Relaxed surfaces of Nb10Ge7 (P-31m)

Miller indices refer to the conventional cell with roughly a = 7.8 Å, c = 5.4 Å. A slab's termination, or an adsorbate's site, needn't be the most stable one. Unless it was free, the lattice is the bulk crystal's, which may come from another functional.

A (0001) slab (28 Ge and 40 Nb atoms), relaxed in r2SCAN:
68
Lattice="7.8067 0 0 0 13.5215 0 0 0 25.5606" pbc="T T F"
Ge 7.052 0 7.211
Nb 7.715 4.397 7.58
Nb 7.715 9.125 7.58
Ge 0.741 6.761 8.471
Ge 5.331 4.155 8.583
Ge 5.331 9.366 8.583
Ge 4.75 0 8.707
Ge 1.627 2.773 8.655
Ge 1.627 10.748 8.655
Nb 6.87 1.891 8.906
Nb 6.87 11.63 8.906
Nb 1.656 0 9.097
Nb 2.952 5.261 9.074
Nb 5.769 6.761 9.063
Nb 2.952 8.261 9.074
Nb 3.919 2.26 9.94
Nb 3.919 11.262 9.94
Nb 7.77 4.555 10.139
Nb 7.77 8.967 10.139
Nb 5.829 0 11.284
Nb 1.067 1.737 11.251
Nb 4.883 4.989 11.296
Nb 1.803 6.761 11.276
Nb 4.883 8.533 11.296
Nb 1.067 11.784 11.251
Ge 3.131 0 11.373
Ge 6.284 2.666 11.456
Ge 2.341 4.094 11.463
Ge 2.341 9.427 11.463
Ge 6.284 10.856 11.456
Ge 6.924 6.761 11.568
Nb 3.911 2.251 12.669
Nb 3.911 11.27 12.669
Ge 0.05 0 12.787
Ge 3.853 6.761 12.773
Nb 7.799 4.51 12.892
Nb 7.799 9.012 12.892
Ge 4.786 0 13.993
Ge 1.563 2.666 14.098
Ge 5.426 4.095 14.104
Ge 5.426 9.427 14.104
Ge 1.563 10.855 14.098
Ge 0.772 6.761 14.188
Nb 2.101 0 14.285
Nb 6.827 1.772 14.265
Nb 2.837 5.024 14.309
Nb 5.881 6.761 14.277
Nb 2.837 8.498 14.309
Nb 6.827 11.75 14.265
Nb 3.94 2.206 15.421
Nb 3.94 11.315 15.421
Nb 7.791 4.501 15.62
Nb 7.791 9.02 15.62
Nb 5.941 0 16.498
Nb 0.951 1.5 16.487
Nb 2.247 6.761 16.464
Nb 0.951 12.022 16.487
Nb 4.84 4.87 16.655
Nb 4.84 8.652 16.655
Ge 2.276 3.987 16.906
Ge 6.96 6.761 16.854
Ge 2.276 9.534 16.906
Ge 6.379 2.605 16.977
Ge 6.379 10.916 16.977
Ge 3.162 0 17.09
Nb 3.995 2.364 17.98
Nb 3.995 11.158 17.98
Ge 4.658 6.761 18.35

A (0001) slab (14 Ge and 20 Nb atoms), relaxed in r2SCAN with the first 17 atoms held:
34
Lattice="7.8067 0 0 -3.9033 6.7608 0 0 0 24.2322" pbc="T T F"
Nb 3.903 2.254 10.085
Nb 0 4.507 10.085
Nb 5.755 0 11.316
Nb 1.026 1.777 11.316
Nb -2.877 4.984 11.316
Ge 3.052 0 11.452
Ge -1.526 2.643 11.452
Ge 2.377 4.117 11.452
Ge 0 0 12.78
Nb 3.903 2.254 12.78
Nb 0 4.507 12.78
Ge 4.754 0 14.109
Ge 1.526 2.643 14.109
Ge -2.377 4.117 14.109
Nb 2.052 0 14.244
Nb -1.026 1.777 14.244
Nb 2.877 4.984 14.244
Ge 0 0 7.237
Nb 3.903 2.254 7.528
Nb 0 4.507 7.528
Ge 4.796 0 8.566
Ge 1.505 2.607 8.566
Ge -2.398 4.154 8.566
Nb 2.047 0 8.922
Nb -1.023 1.773 8.922
Nb 2.88 4.988 8.922
Nb 3.903 2.254 15.575
Nb 0 4.507 15.575
Nb 6.094 0 16.468
Nb 0.856 1.483 16.468
Nb -3.047 5.277 16.468
Ge 3.102 0 16.828
Ge -1.551 2.686 16.828
Ge 2.353 4.075 16.828

A (10-11) slab (21 Ge and 30 Nb atoms), relaxed in r2SCAN:
51
Lattice="7.8067 0 0 3.9033 8.6466 0 0 0 27.134" pbc="T T F"
Nb 2.971 1.54 7.751
Ge 5.456 0.657 7.851
Nb 7.875 7.06 8.073
Ge 6.936 4.449 8.309
Nb 9.609 4.177 8.486
Ge 5.398 8.127 8.593
Nb 7.828 1.819 8.669
Ge 3.999 5.38 8.814
Nb 4.883 2.993 9.331
Nb 10.668 7.567 9.522
Nb 3.855 0.052 10.071
Ge 2.344 2.33 10.173
Ge 8.643 6.061 10.392
Nb 5.904 6.186 10.432
Nb 7.77 3.452 10.781
Ge 6.227 1.241 10.891
Nb 0.926 0.342 11.248
Nb 2.925 4.78 11.433
Ge 5.399 4.066 12.029
Nb 3.911 1.74 12.243
Nb 9.639 7.706 12.455
Ge 6.904 7.799 12.494
Nb 7.775 5.205 12.843
Ge 1.55 2.994 13.023
Nb 4.909 6.342 13.547
Ge 0 0 13.567
Nb 6.801 2.304 13.587
Ge 10.16 5.653 14.111
Nb 3.935 3.441 14.291
Ge 4.806 0.848 14.64
Nb 2.071 0.941 14.679
Nb 7.799 6.906 14.891
Ge 6.311 4.581 15.105
Nb 8.785 3.867 15.701
Nb 10.784 8.305 15.886
Ge 5.483 7.406 16.243
Nb 3.94 5.194 16.353
Nb 5.806 2.461 16.702
Ge 3.067 2.585 16.742
Ge 9.366 6.317 16.961
Nb 7.855 8.595 17.063
Nb 1.042 1.08 17.612
Nb 6.827 5.654 17.803
Ge 7.711 3.267 18.32
Ge 6.312 0.519 18.541
Nb 3.882 6.828 18.465
Nb 2.101 4.469 18.647
Ge 4.774 4.197 18.825
Nb 3.835 1.587 19.061
Ge 6.254 7.99 19.283
Nb 8.739 7.107 19.383

A (11-20) slab (21 Ge and 30 Nb atoms), relaxed in r2SCAN:
51
Lattice="5.3903 0 0 0 13.5215 0 0 0 26.6906" pbc="T T F"
Ge 3.931 2.696 7.916
Ge 3.931 10.825 7.916
Nb 2.957 0 8.465
Nb 1.324 2.266 8.5
Nb 1.324 11.255 8.5
Ge 4.076 6.761 8.715
Ge 0.199 0 8.892
Nb 5.335 4.49 9.522
Nb 5.335 9.031 9.522
Nb 2.671 4.512 9.565
Nb 2.671 9.009 9.565
Ge 1.283 6.761 9.937
Nb 4.078 1.661 10.47
Nb 4.078 11.86 10.47
Ge 1.372 2.646 11.033
Ge 1.372 10.875 11.033
Nb 1.407 0 11.309
Nb 3.735 6.761 11.425
Ge 4.068 4.097 11.842
Ge 4.068 9.424 11.842
Nb 1.487 5.028 12.297
Nb 1.487 8.493 12.297
Ge 4.092 0 12.582
Nb 2.695 2.225 13.345
Nb 0 2.269 13.345
Ge 0 6.761 13.345
Nb 0 11.252 13.345
Nb 2.695 11.297 13.345
Ge 1.298 0 14.108
Nb 3.904 5.028 14.394
Nb 3.904 8.493 14.394
Ge 1.322 4.097 14.848
Ge 1.322 9.424 14.848
Nb 1.655 6.761 15.266
Nb 3.983 0 15.381
Ge 4.018 2.646 15.658
Ge 4.018 10.875 15.658
Nb 1.312 1.661 16.221
Nb 1.312 11.86 16.221
Ge 4.108 6.761 16.753
Nb 2.719 4.512 17.126
Nb 2.719 9.009 17.126
Nb 0.055 4.49 17.168
Nb 0.055 9.031 17.168
Ge 5.191 0 17.798
Ge 1.314 6.761 17.975
Nb 2.434 0 18.226
Nb 4.066 2.266 18.19
Nb 4.066 11.255 18.19
Ge 1.459 2.696 18.775
Ge 1.459 10.825 18.775

A (2-1-12) slab (35 Ge and 50 Nb atoms), relaxed in r2SCAN:
85
Lattice="9.4868 0 0 0 13.5215 0 0 0 24.9337" pbc="T T F"
Ge 6.69 0 7.387
Ge 0.16 0 7.488
Ge 8.951 4.147 7.722
Ge 8.951 9.375 7.722
Nb 4.852 1.747 7.9
Ge 3.608 4.128 7.939
Ge 3.608 9.393 7.939
Nb 4.852 11.774 7.9
Nb 1.52 2.321 8.062
Nb 6.296 4.465 8.128
Nb 4.382 6.761 8.091
Nb 6.296 9.056 8.128
Nb 1.52 11.2 8.062
Ge 2.971 0 8.321
Nb 8.844 6.761 8.328
Nb 8.022 1.771 8.789
Nb 8.022 11.751 8.789
Nb 1.455 4.956 9.494
Nb 1.455 8.566 9.494
Ge 6.529 6.761 9.571
Nb 0.899 0 10.117
Nb 5.608 0 10.101
Ge 5.929 2.693 10.122
Ge 5.929 10.828 10.122
Nb 3.178 2.231 10.169
Ge 3.147 6.761 10.19
Nb 3.178 11.291 10.169
Nb 7.928 4.546 10.284
Nb 7.928 8.976 10.284
Ge 0.484 2.644 10.525
Ge 0.484 10.877 10.525
Ge 9.462 6.761 10.95
Nb 4.908 5.06 10.954
Nb 4.908 8.461 10.954
Ge 3.341 0 11.765
Nb 7.799 1.779 11.863
Nb 7.799 11.742 11.863
Ge 2.688 4.127 12.127
Ge 2.688 9.394 12.127
Nb 7.069 6.761 12.315
Ge 0 0 12.467
Nb 4.743 2.294 12.467
Nb 0 4.489 12.467
Nb 0 9.033 12.467
Nb 4.743 11.228 12.467
Nb 2.418 6.761 12.619
Ge 6.799 4.127 12.806
Ge 6.799 9.394 12.806
Nb 1.687 1.779 13.07
Nb 1.687 11.742 13.07
Ge 6.146 0 13.169
Nb 4.578 5.06 13.98
Ge 0.025 6.761 13.984
Nb 4.578 8.461 13.98
Ge 9.003 2.644 14.409
Ge 9.003 10.877 14.409
Nb 1.559 4.546 14.65
Nb 1.559 8.976 14.65
Ge 6.34 6.761 14.743
Nb 3.878 0 14.833
Nb 8.588 0 14.816
Nb 6.308 2.231 14.764
Ge 3.558 2.693 14.812
Ge 3.558 10.828 14.812
Nb 6.308 11.291 14.764
Nb 8.032 4.956 15.44
Ge 2.958 6.761 15.363
Nb 8.032 8.566 15.44
Nb 1.465 1.771 16.145
Nb 1.465 11.751 16.145
Ge 6.515 0 16.612
Nb 0.643 6.761 16.606
Nb 3.191 4.465 16.806
Nb 5.105 6.761 16.843
Nb 3.191 9.056 16.806
Nb 7.967 2.321 16.872
Nb 7.967 11.2 16.872
Nb 4.635 1.747 17.034
Ge 5.878 4.128 16.995
Ge 5.878 9.393 16.995
Nb 4.635 11.774 17.034
Ge 0.536 4.147 17.212
Ge 0.536 9.375 17.212
Ge 9.327 0 17.446
Ge 2.797 0 17.546

A (10-10) slab (14 Ge and 20 Nb atoms), relaxed in r2SCAN with the first 13 atoms held:
34
Lattice="5.3903 0 0 0 7.8067 0 0 0 26.5245" pbc="T T F"
Nb 1.464 1.026 10.597
Nb 3.926 6.781 10.597
Ge 0 0 12.374
Nb 3.926 2.052 12.374
Ge 1.328 3.052 12.374
Ge 4.062 4.754 12.374
Nb 1.464 5.755 12.374
Nb 1.464 1.026 14.151
Nb 3.926 6.781 14.151
Nb 0 3.903 14.627
Nb 2.695 3.903 14.627
Ge 4.062 1.526 15.017
Ge 1.328 6.281 15.017
Ge 1.34 2.316 7.564
Nb 4.03 2.897 7.595
Nb 1.361 4.91 7.595
Ge 4.05 5.49 7.564
Nb 2.695 0 8.042
Nb 0 0 8.074
Ge 4.068 1.54 9.806
Ge 1.323 6.267 9.806
Nb 0 3.903 10.091
Nb 2.695 3.903 10.066
Ge 1.331 2.386 16.445
Ge 4.059 5.421 16.445
Nb 0 0 16.827
Nb 2.695 0 16.886
Nb 3.948 2.943 17.41
Nb 1.442 4.864 17.41
Nb 1.549 1.816 18.922
Nb 3.842 5.99 18.922
Ge 4.214 0.93 19.173
Ge 1.176 6.877 19.173
Ge 0 3.903 19.551

A (11-22) slab (35 Ge and 50 Nb atoms), relaxed in r2SCAN:
85
Lattice="9.4868 0 0 0 13.5215 0 0 0 24.8703" pbc="T T F"
Ge 3.221 6.761 7.384
Ge 1.701 0 7.601
Ge 1.148 4.192 7.676
Ge 1.148 9.33 7.676
Nb 6.498 1.634 7.871
Nb 6.498 11.888 7.871
Nb 3.054 2.328 8.06
Ge 5.212 4.059 8.066
Nb 7.941 4.44 8.075
Nb 7.941 9.082 8.075
Ge 5.212 9.463 8.066
Nb 3.054 11.193 8.06
Nb 0.837 6.761 8.229
Ge 4.485 0 8.339
Nb 9.422 1.919 8.507
Nb 5.519 6.761 8.532
Nb 9.422 11.603 8.507
Ge 8.027 6.761 9.52
Nb 3.154 5.031 9.574
Nb 3.154 8.491 9.574
Nb 6.956 0 10.071
Ge 7.47 2.685 10.116
Ge 7.47 10.836 10.116
Ge 0.03 0 10.163
Nb 4.725 2.218 10.156
Nb 9.448 4.531 10.245
Nb 9.448 8.991 10.245
Nb 4.725 11.303 10.156
Nb 2.556 0 10.35
Ge 1.997 2.681 10.455
Ge 1.997 10.841 10.455
Nb 6.263 5 10.628
Nb 6.263 8.522 10.628
Ge 1.501 6.761 10.849
Ge 4.838 0 11.782
Nb 9.449 1.775 11.991
Nb 9.449 11.746 11.991
Ge 4.221 4.126 12.094
Ge 4.221 9.396 12.094
Nb 6.275 2.266 12.435
Nb 1.531 4.507 12.435
Nb 3.758 6.761 12.391
Ge 6.275 6.761 12.435
Nb 1.531 9.015 12.435
Nb 6.275 11.255 12.435
Nb 8.791 6.761 12.479
Ge 8.329 4.126 12.777
Ge 8.329 9.396 12.777
Nb 3.101 1.775 12.879
Nb 3.101 11.746 12.879
Ge 7.711 0 13.088
Ge 1.562 6.761 14.021
Nb 6.287 5 14.242
Nb 6.287 8.522 14.242
Ge 1.065 2.681 14.415
Ge 1.065 10.841 14.415
Nb 0.507 0 14.52
Nb 3.101 4.531 14.625
Nb 3.101 8.991 14.625
Ge 3.033 0 14.707
Nb 7.825 2.218 14.714
Nb 7.825 11.303 14.714
Nb 5.594 0 14.799
Ge 5.08 2.685 14.754
Ge 5.08 10.836 14.754
Nb 9.396 5.031 15.296
Nb 9.396 8.491 15.296
Ge 4.523 6.761 15.35
Nb 7.03 6.761 16.338
Nb 3.128 1.919 16.363
Nb 3.128 11.603 16.363
Ge 8.064 0 16.531
Nb 2.226 6.761 16.642
Nb 0.009 2.328 16.81
Ge 7.338 4.059 16.804
Nb 4.608 4.44 16.796
Nb 4.608 9.082 16.796
Ge 7.338 9.463 16.804
Nb 0.009 11.193 16.81
Nb 6.051 1.634 17
Nb 6.051 11.888 17
Ge 1.915 4.192 17.194
Ge 1.915 9.33 17.194
Ge 1.362 0 17.269
Ge 9.328 6.761 17.487

A (2-1-11) slab (28 Ge and 40 Nb atoms), relaxed in r2SCAN with the first 25 atoms held:
68
Lattice="9.4868 0 0 -0.1493 9.4856 0 0 0 27.1038" pbc="T T F"
Nb 6.262 6.362 11.604
Ge 0 0 12.245
Nb 6.275 3.162 12.245
Nb 3.063 6.324 12.245
Nb 9.35 6.965 12.217
Nb 6.817 9.458 12.217
Nb 2.52 0.027 12.272
Nb -0.013 2.52 12.272
Nb 3.075 3.124 12.885
Ge 4.82 1.128 13.391
Ge 1.052 4.837 13.391
Ge 5.073 5.154 13.713
Nb 7.806 4.718 13.825
Nb 4.594 7.879 13.825
Ge 7.327 7.443 13.938
Ge 7.73 1.983 14.26
Ge 1.861 7.76 14.26
Nb 9.325 9.473 14.765
Nb 3.075 0.591 15.378
Nb 0.542 3.084 15.378
Ge 3.063 3.111 15.406
Nb 5.583 3.138 15.434
Nb 3.05 5.632 15.434
Nb 9.337 6.273 15.406
Nb 6.125 9.435 15.406
Ge 1.322 1.343 7.511
Ge 8.082 8.21 7.491
Nb 8.071 1.297 7.693
Nb 1.17 8.09 7.693
Ge 5.338 1.667 8.004
Ge 1.583 5.363 8.004
Nb 3.229 3.28 8.54
Ge 6.333 6.434 8.601
Nb 3.236 0.094 9.057
Nb 0.043 3.237 9.057
Nb 6.292 3.928 9.198
Nb 3.829 6.353 9.198
Nb 8.843 6.364 9.276
Nb 6.224 8.942 9.276
Nb 0.034 0.034 9.676
Ge 7.516 1.778 10.268
Ge 1.66 7.543 10.268
Ge 1.987 2.018 10.535
Nb 4.705 1.638 10.691
Nb 1.564 4.73 10.691
Ge 4.289 4.357 10.819
Ge 8.28 4.63 11.112
Ge 4.499 8.352 11.112
Nb 6.153 6.251 16.31
Ge 7.918 4.263 16.546
Ge 4.138 7.984 16.546
Ge 8.15 8.28 16.75
Nb 7.845 1.515 16.938
Nb 1.391 7.868 16.938
Ge 1.109 1.127 17.229
Ge 5.112 1.39 17.695
Ge 1.309 5.133 17.695
Nb 3.087 3.136 17.834
Nb 6.079 3.801 18.296
Nb 3.705 6.138 18.296
Nb 8.527 6.313 18.37
Nb 6.178 8.625 18.37
Nb 9.299 3.067 18.511
Nb 2.92 9.346 18.511
Nb 9.064 9.207 19.08
Ge 6.091 6.188 19.259
Ge 7.315 1.561 19.603
Ge 1.446 7.338 19.603

A (10-12) slab (35 Ge and 50 Nb atoms), relaxed in r2SCAN:
85
Lattice="7.8067 0 0 0 14.5564 0 0 0 27.5137" pbc="T T F"
Ge 2.952 14.115 7.663
Nb 5.684 14.044 7.891
Ge 0.233 0.303 8.142
Nb 4.032 2.023 8.064
Nb 0.039 9.373 8.056
Ge 6.287 11.532 8.223
Nb 1.042 12.361 8.393
Ge 5.477 4.252 8.456
Nb 3.013 5.188 8.606
Ge 2.464 10.099 8.731
Ge 1.525 2.945 8.878
Nb 5.041 9.534 9.446
Nb 3.89 12.313 9.459
Nb 6.758 2.09 9.563
Nb 0.047 5.099 9.576
Ge 6.916 7.661 9.805
Nb 1.812 7.696 9.931
Ge 4.663 0.481 10.117
Nb 1.93 0.559 10.167
Nb 3.85 3.087 10.442
Nb 0.02 10.355 10.399
Nb 6.867 13.537 10.441
Nb 4.903 6.039 10.531
Ge 1.551 12.574 11.007
Ge 2.342 5.321 11.147
Ge 3.893 8.257 11.269
Ge 6.256 3.948 11.537
Ge 5.504 11.316 11.464
Nb 0.98 3.07 11.696
Nb 7.772 6.161 12.047
Nb 2.914 10.45 12.033
Nb 3.899 13.424 12.085
Nb 5.74 1.458 12.43
Ge 0.827 8.742 12.436
Ge 3.024 1.512 12.545
Nb 5.923 8.854 12.655
Nb 3.898 4.078 12.963
Nb 0.039 11.36 12.962
Nb 1.03 14.343 13.043
Nb 2.863 7.19 13.322
Ge 5.412 6.308 13.421
Ge 6.306 13.593 13.422
Ge 0 1.996 13.757
Ge 1.5 4.956 14.091
Ge 2.395 12.241 14.093
Nb 4.944 11.358 14.192
Nb 6.776 4.205 14.471
Nb 7.768 7.189 14.552
Nb 3.909 14.47 14.55
Nb 1.883 9.695 14.858
Ge 4.783 2.48 14.969
Nb 2.067 2.534 15.084
Ge 6.98 9.806 15.078
Nb 3.908 5.124 15.428
Nb 4.893 8.099 15.481
Nb 0.035 12.387 15.467
Nb 6.826 0.922 15.817
Ge 1.551 0.044 15.976
Ge 2.303 7.233 16.049
Ge 3.914 10.292 16.244
Ge 5.465 13.227 16.367
Ge 6.255 5.975 16.507
Nb 2.904 12.509 16.982
Nb 3.957 0.905 17.072
Nb 0.939 5.011 17.073
Nb 7.787 8.193 17.115
Nb 5.877 3.433 17.347
Ge 3.144 3.511 17.396
Nb 5.995 10.852 17.582
Ge 0.89 10.887 17.709
Nb 7.759 13.449 17.938
Nb 1.049 1.902 17.951
Nb 3.917 6.236 18.055
Nb 2.765 9.014 18.068
Ge 6.281 1.047 18.636
Ge 5.343 8.449 18.782
Nb 4.794 13.361 18.908
Nb 6.764 6.187 19.121
Ge 2.329 14.297 19.058
Ge 1.519 7.017 19.291
Nb 3.775 1.969 19.449
Ge 7.574 3.689 19.371
Nb 7.768 9.176 19.458
Nb 2.123 4.504 19.623
Ge 4.855 4.433 19.85

A (21-30) slab (35 Ge and 50 Nb atoms), relaxed in r2SCAN:
85
Lattice="5.3903 0 0 0 20.6545 0 0 0 29.0313" pbc="T T F"
Ge 3.909 2.577 7.397
Nb 1.324 2.18 8.081
Ge 3.92 17.712 8.396
Nb 2.949 20.548 8.431
Nb 2.628 4.613 8.735
Nb 5.336 4.565 8.709
Ge 0.209 20.606 8.773
Ge 1.228 6.917 8.941
Nb 1.328 18.283 8.889
Nb 3.836 7.007 9.931
Ge 4.088 9.699 9.985
Ge 4.082 13.826 9.996
Nb 4.092 1.874 10.058
Nb 5.352 16.242 10.301
Nb 2.674 16.226 10.358
Ge 1.372 2.965 10.492
Nb 1.506 9.011 10.638
Nb 4.114 19.226 10.677
Ge 4.069 4.503 11.017
Nb 1.431 0.379 11.146
Nb 2.694 11.714 11.182
Nb 5.363 11.716 11.205
Ge 1.296 14.055 11.16
Nb 1.482 5.498 11.35
Ge 1.396 18.361 11.436
Ge 5.362 7.443 11.918
Ge 4.105 0.591 12.377
Ge 4.098 17.077 12.502
Nb 3.75 14.374 12.622
Nb 3.863 9.297 12.733
Nb 2.724 2.949 12.823
Nb 0.017 2.973 12.839
Ge 1.296 10.24 13.008
Nb 1.497 16.237 13.126
Nb 3.923 5.88 13.318
Ge 4.045 11.882 13.567
Nb 0.035 19.17 13.641
Nb 2.741 19.193 13.632
Nb 1.468 12.831 13.82
Ge 1.351 0.881 13.933
Ge 1.341 5.061 13.98
Nb 1.442 7.757 13.995
Ge 0 14.753 14.516
Nb 3.948 1.095 15.037
Ge 4.049 3.79 15.052
Ge 4.04 7.971 15.098
Nb 3.923 16.676 15.211
Nb 2.649 10.313 15.399
Nb 5.355 10.337 15.39
Ge 1.346 17.624 15.464
Nb 1.468 2.971 15.714
Nb 3.893 13.27 15.905
Ge 4.095 19.266 16.023
Nb 2.666 5.903 16.208
Nb 5.374 5.879 16.192
Nb 1.527 20.209 16.299
Nb 1.64 15.132 16.409
Ge 1.293 12.43 16.529
Ge 1.285 8.26 16.654
Ge 0.028 1.409 17.113
Ge 3.994 11.145 17.596
Nb 3.909 3.354 17.681
Nb 0.028 17.791 17.826
Nb 2.696 17.792 17.849
Nb 3.959 8.473 17.885
Ge 4.094 15.452 17.871
Ge 1.321 4.348 18.015
Nb 1.276 10.281 18.354
Nb 3.884 20.496 18.393
Ge 4.019 5.887 18.539
Nb 0.038 13.264 18.73
Nb 2.716 13.281 18.674
Nb 1.299 6.978 18.973
Ge 1.309 15.681 19.036
Ge 1.302 19.807 19.047
Nb 1.555 1.845 19.1
Ge 4.162 1.935 20.09
Nb 4.062 11.223 20.142
Nb 2.762 4.239 20.296
Nb 0.054 4.287 20.322
Ge 5.182 8.9 20.258
Nb 2.442 8.959 20.6
Ge 1.47 11.795 20.635
Nb 4.067 6.672 20.95
Ge 1.481 6.275 21.635

A (20-21) slab (28 Ge and 40 Nb atoms), relaxed in r2SCAN:
68
Lattice="7.8067 0 0 3.9033 12.7251 0 0 0 26.0318" pbc="T T F"
Ge 2.463 1.143 7.39
Nb 7.91 2.204 7.952
Ge 6.965 7.161 8.107
Ge 4.146 8.052 8.065
Nb 2.858 3.931 8.303
Nb 9.664 6.828 8.269
Nb 7.711 11.648 8.348
Ge 6.26 0.176 8.529
Ge 5.417 3.482 8.568
Nb 10.909 10.309 8.767
Nb 7.815 4.677 9.189
Ge 8.521 9.199 9.241
Nb 4.991 12.558 9.325
Nb 4.894 6.033 9.544
Nb 5.847 9.407 9.632
Nb 3.962 1.207 9.659
Ge 1.524 2.555 10.121
Ge 2.366 5.583 10.4
Nb 6.72 2.164 10.69
Nb 7.788 6.908 10.697
Nb 2.908 8.359 10.735
Nb 9.618 11.465 10.862
Ge 6.935 11.629 10.889
Nb 3.938 3.474 11.06
Ge 6.292 4.798 11.497
Ge 7.77 0.033 11.553
Ge 5.417 7.819 11.707
Nb 7.789 9.238 12.047
Nb 8.809 4.216 12.211
Nb 4.852 10.5 12.196
Nb 2.063 1.197 12.33
Ge 4.761 1.183 12.306
Nb 3.921 5.727 12.576
Ge 9.38 7.2 12.926
Ge 10.137 10.092 13.105
Nb 7.789 11.565 13.456
Ge 3.045 3.383 13.725
Nb 5.744 3.369 13.702
Nb 6.804 0.351 13.821
Nb 6.858 6.792 13.835
Nb 3.921 8.054 13.985
Ge 6.293 9.473 14.325
Ge 7.844 4.534 14.479
Ge 5.418 12.494 14.534
Nb 3.869 1.093 14.972
Ge 4.775 5.662 15.143
Nb 2.092 5.826 15.169
Nb 1.086 2.402 15.342
Nb 8.802 8.932 15.297
Nb 3.922 10.383 15.335
Ge 9.344 11.709 15.632
Ge 6.283 2.012 15.91
Nb 3.845 3.36 16.373
Nb 5.863 7.885 16.399
Nb 6.816 11.259 16.488
Nb 6.719 4.734 16.707
Ge 3.189 8.093 16.791
Nb 3.895 12.614 16.843
Nb 8.608 6.982 17.265
Ge 2.389 1.085 17.464
Ge 1.547 4.391 17.502
Nb 4.948 0.636 17.729
Nb 3.999 5.644 17.683
Nb 9.853 10.463 17.762
Ge 4.745 10.131 17.925
Ge 7.564 9.239 17.967
Nb 7.703 2.363 18.08
Ge 5.343 3.424 18.642
